Relaxed structures: Al0.3125Ga0.6875Sb/In0.875Ga0.125As0.875Sb0.125 on GaSb(001)

Each layer is strained to the substrate's lattice, and an alloy is one quasirandom cell.

A superlattice of the two layers (Al9As20Ga18In21Sb28), relaxed in r2SCAN:
96
Lattice="8.6394 0 0 0 8.6394 0 0 0 36.6168" pbc="T T T"
Al 0.008 0.004 0.73
Al 0.029 4.312 0.721
Al 4.327 0.126 0.838
Ga 4.298 4.213 0.892
Sb 2.139 0.023 2.329
Sb 6.515 0.014 2.321
Sb 6.519 4.3 2.31
Sb 2.127 4.287 2.363
Ga 2.16 6.484 3.839
Ga 6.485 6.473 3.824
Ga 2.127 2.144 3.9
Al 6.51 2.159 3.877
Sb 0.001 2.155 5.442
Sb 4.314 2.156 5.382
Sb 4.326 6.48 5.359
Sb 8.637 6.48 5.368
Ga 0.001 4.336 6.917
Ga 4.318 4.324 6.896
Ga 4.32 8.632 6.904
Ga 8.638 8.619 6.925
Sb 2.162 4.331 8.427
Sb 6.475 4.323 8.429
Sb 2.163 8.624 8.438
Sb 6.475 8.632 8.439
Al 2.153 2.164 9.965
Ga 6.476 2.162 9.954
Ga 2.158 6.47 9.962
Ga 6.475 6.473 9.959
Sb 4.328 2.164 11.492
Sb 8.622 2.167 11.506
Sb 4.318 6.473 11.478
Sb 8.634 6.471 11.491
Ga 4.33 4.329 13.007
Al 4.318 8.629 13.022
Al 8.633 8.632 13.034
Al 8.615 4.327 13.061
Sb 2.191 4.327 14.542
Sb 6.433 4.338 14.601
Sb 2.164 8.631 14.567
Sb 6.466 8.624 14.568
Al 6.429 2.143 16.111
Ga 2.198 2.174 16.066
Ga 2.182 6.464 16.096
Ga 6.446 6.501 16.143
Sb 0.02 2.189 17.515
Sb 0.012 6.452 17.589
Sb 4.283 2.096 17.682
Sb 4.291 6.539 17.693
In 0.098 0.038 19.233
Ga 4.207 0.003 19.282
In 8.636 4.279 19.333
In 4.318 4.312 19.386
As 2.23 0.031 20.772
Sb 6.404 0.039 20.759
As 2.134 4.291 20.861
As 6.503 4.265 20.876
In 2.093 6.498 22.284
In 2.172 2.146 22.401
In 6.583 6.415 22.355
In 6.473 2.208 22.523
As 0.035 6.479 23.924
Sb 4.318 6.47 23.923
As 0.043 2.164 23.981
As 4.28 2.175 24
In 0.042 4.344 25.499
In 0.028 8.619 25.474
In 4.296 0.059 25.552
In 4.287 4.268 25.577
As 6.498 0.015 26.979
As 6.489 4.31 27.01
As 2.157 4.419 27.1
As 2.145 8.552 27.071
In 6.466 2.143 28.515
In 2.165 2.161 28.487
Ga 2.174 6.492 28.483
In 6.459 6.5 28.491
As 0.11 6.469 29.865
As 4.203 6.562 29.946
As 4.297 2.083 30.036
As 0.011 2.18 29.951
In 0.028 4.334 31.433
In 0.105 8.632 31.367
Ga 4.205 8.622 31.372
In 4.295 4.346 31.459
As 2.248 0.018 32.889
As 6.497 4.318 32.932
Sb 6.39 8.622 32.856
As 2.147 4.307 32.979
In 2.119 6.501 34.416
In 2.184 2.146 34.487
In 6.47 2.22 34.523
In 6.558 6.4 34.504
As 0.017 2.154 36.035
As 4.317 2.185 36.075
As 0.042 6.482 36.055
Sb 4.31 6.46 36.115
